Relaxed surfaces of CuCdAlTe3 (Cm)

Miller indices refer to the conventional cell with roughly a = 14.6 Å, b = 4.4 Å, c = 6.3 Å, beta = 115.3°. A slab's termination, or an adsorbate's site, needn't be the most stable one. Unless it was free, the lattice is the bulk crystal's, which may come from another functional.

A (010) slab (5 Al, 5 Cd, 5 Cu and 15 Te atoms), relaxed in r2SCAN+rVV10:
30
Lattice="6.2103 0 0 0.0275 13.0615 0 0 0 23.0634" pbc="T T F"
Te 4.492 6.612 6.933
Te 4.77 10.836 6.868
Te 4.424 1.962 7.106
Cd 5.763 4.275 7.759
Al 5.713 8.663 7.791
Cu 5.751 12.97 7.788
Cd 3.213 10.973 9.207
Al 3.064 2.069 9.31
Te 1.836 4.415 9.323
Cu 3.372 6.553 9.255
Te 1.424 0.048 9.397
Te 1.572 8.529 9.389
Te 4.595 2.004 11.532
Cd 0.076 4.331 11.532
Te 4.583 6.606 11.532
Al 6.212 8.641 11.532
Te 4.85 10.867 11.532
Cu 0.052 13.039 11.532
Te 1.424 0.048 13.667
Te 1.836 4.415 13.741
Te 1.572 8.529 13.675
Al 3.064 2.069 13.753
Cu 3.372 6.553 13.809
Cd 3.213 10.973 13.856
Cd 5.763 4.275 15.305
Al 5.713 8.663 15.272
Cu 5.751 12.97 15.275
Te 4.424 1.962 15.957
Te 4.492 6.612 16.131
Te 4.77 10.836 16.196

A (100) slab (2 Al, 2 Cd, 2 Cu and 6 Te atoms), relaxed in r2SCAN+rVV10 with the first 4 atoms held:
12
Lattice="4.3417 0 0 0 6.2103 0 0 0 25.283" pbc="T T F"
Cd 0 6.113 11.534
Te 2.171 1.686 11.562
Cu 2.171 3.111 13.721
Te 0 4.448 13.781
Te 2.171 1.463 7.121
Cu 0 0.44 7.864
Al 2.171 2.903 9.197
Te 0 4.503 9.227
Te 2.171 1.322 15.606
Al 0 6.002 15.829
Cd 2.171 3.447 17.3
Te 0 4.894 18.216

A (51-2) slab (5 Al, 5 Cd, 5 Cu and 15 Te atoms), relaxed in r2SCAN+rVV10 with the first 6 atoms held:
30
Lattice="7.5558 0 0 -0.0686 10.6754 0 0 0 23.3779" pbc="T T F"
Te 7.463 8.136 11.556
Cu 7.551 0.005 11.738
Cd 4.961 3.62 11.674
Te 2.258 4.528 11.746
Al 2.324 7.213 11.671
Te 5.097 0.818 11.822
Te 4.911 1.02 7.072
Te 7.126 8.165 7.083
Te 2.342 4.233 7.26
Cd 1.849 6.879 7.937
Al 6.97 10.573 7.882
Cu 4.609 3.347 7.987
Al 1.083 3.682 9.438
Te 6.223 4.65 9.387
Cu 6.369 7.237 9.399
Cd 3.767 0.046 9.451
Te 1.07 0.997 9.615
Te 3.806 7.911 9.616
Te 1.269 1.075 13.674
Al 3.545 10.65 13.828
Te 3.561 7.99 13.898
Te 6.375 4.331 14.035
Cd 6.402 7.184 14.034
Cu 1.486 3.598 14.103
Al 4.332 3.403 15.321
Cu 1.93 6.961 15.539
Cd 7.184 10.44 15.508
Te 4.666 0.892 16.071
Te 2.335 4.577 16.292
Te 7.398 7.936 16.515

A (11-2) slab (5 Al, 5 Cd, 5 Cu and 15 Te atoms), relaxed in r2SCAN+rVV10 with the first 10 atoms held:
30
Lattice="7.5445 0 0 -2.5013 9.4093 0 0 0 25.9739" pbc="T T F"
Te 4.9 6.501 11.342
Al -1.277 8.815 11.341
Te 1.38 4.393 12.151
Cu 2.5 6.679 12.312
Cd -1.247 4.702 13.059
Te 4.966 2.235 13.248
Te 1.106 0.429 13.823
Al 2.473 2.743 13.821
Te 2.629 7.73 14.632
Cu 6.251 0.606 14.792
Te 3.881 6.98 7.073
Te -0.171 4.743 7.927
Cu 4.615 8.848 8.405
Cd 1.536 6.753 8.522
Te 3.658 3.189 8.719
Al 5.036 5.387 8.823
Cu 1.345 3.648 9.669
Te 0.193 1.257 9.871
Cd 4.967 1.509 10.439
Te 1.231 8.36 10.801
Cd 0.042 8.112 15.564
Te -1.411 5.7 15.704
Te 2.362 3.769 16.32
Al 3.655 6.149 16.404
Cu -0.096 3.836 16.639
Te 6.318 1.707 17.223
Cd 3.582 1.566 17.478
Al 4.877 8.967 18.085
Te -0.139 8.736 18.424
Te 3.496 6.994 18.853
